Relaxed point defects in Pb2CaMgO6 (R3)

Each is one defect in a periodic cell, named by the atoms that it adds and removes. Nearby atoms may have rearranged, and its site needn't be the most stable one. Unless it was free, the lattice is the bulk crystal's, which may come from another functional.

One O vacancy (Ca8Mg8O47Pb16), relaxed in r2SCAN:
79
Lattice="5.5808 9.6663 0 0 -19.3325 0 0 6.4442 -9.7982" pbc="T T T"
Pb 0.006 -12.91 -9.675
Pb 2.782 -8.036 -9.695
Pb 2.821 1.636 -9.737
Pb 5.556 6.323 -9.594
O 1.961 -3.286 -8.875
O 1.715 -0.043 -8.855
O 1.743 -9.689 -8.813
O 1.891 -6.279 -8.832
O 4.504 -4.885 -8.77
O 4.713 -1.47 -8.791
O 4.761 1.504 -8.795
O 1.903 3.35 -8.816
O 4.465 4.72 -8.819
O 1.969 6.322 -8.807
O 4.732 8.154 -8.832
O 4.76 11.15 -8.83
Mg 0.001 -6.477 -7.89
Mg 2.802 -1.596 -7.906
Mg 2.786 8.055 -7.894
Mg 5.575 12.862 -7.872
Pb 0.013 -9.66 -7.327
Pb 2.794 -4.868 -7.313
Pb 0.006 0.002 -7.328
Pb 2.761 4.803 -7.313
O 1.209 -11.194 -6.474
O 0.84 -5.081 -6.525
O 3.466 -3.038 -6.468
O 1.217 -1.509 -6.461
O 3.466 6.621 -6.456
O 3.678 9.356 -6.452
O 0.712 -7.852 -6.437
O 3.994 -6.387 -6.428
O 3.675 -0.309 -6.422
O 0.694 1.787 -6.415
O 4.012 3.324 -6.422
O 0.863 4.493 -6.423
Ca 5.567 -3.245 -5.637
Ca 2.797 1.608 -5.605
Ca 5.554 6.468 -5.614
Ca 2.781 -8.083 -5.489
Pb 2.769 -11.287 -4.812
Pb 5.543 -6.477 -4.761
Pb 0.018 -6.393 -4.829
Pb 2.761 -1.63 -4.831
O 1.924 -6.463 -3.959
O 1.698 -12.926 -3.894
O 1.836 -9.609 -3.927
O 4.695 -4.69 -3.919
O 1.706 -3.259 -3.935
O 4.712 -1.762 -3.927
O 1.942 0.118 -3.872
O 4.576 1.609 -3.858
O 1.952 3.116 -3.902
O 4.666 4.995 -3.922
O 4.72 7.963 -3.889
O 4.468 -8.048 -3.781
Mg 5.536 -0.115 -3.153
Mg 2.793 -4.827 -3.015
Mg 2.784 4.844 -2.993
Mg 5.561 9.69 -2.948
Pb 0.001 -3.228 -2.433
Pb 5.58 -3.224 -2.423
Pb 2.822 1.642 -2.439
Pb 2.632 -8.037 -2.188
O 0.72 -10.987 -1.552
O 1.204 -4.745 -1.552
O 3.66 -3.424 -1.572
O 1.213 -14.379 -1.527
O 3.548 -6.119 -1.521
O 0.707 -1.451 -1.537
O 4.208 0.243 -1.525
O 0.977 1.27 -1.503
O 3.495 3.441 -1.537
O 3.671 6.133 -1.53
O 4.101 -9.538 -1.447
Ca 2.8 -1.524 -0.774
Ca 0.023 -16.15 -0.735
Ca 2.835 -11.266 -0.749
Ca 5.555 3.242 -0.701
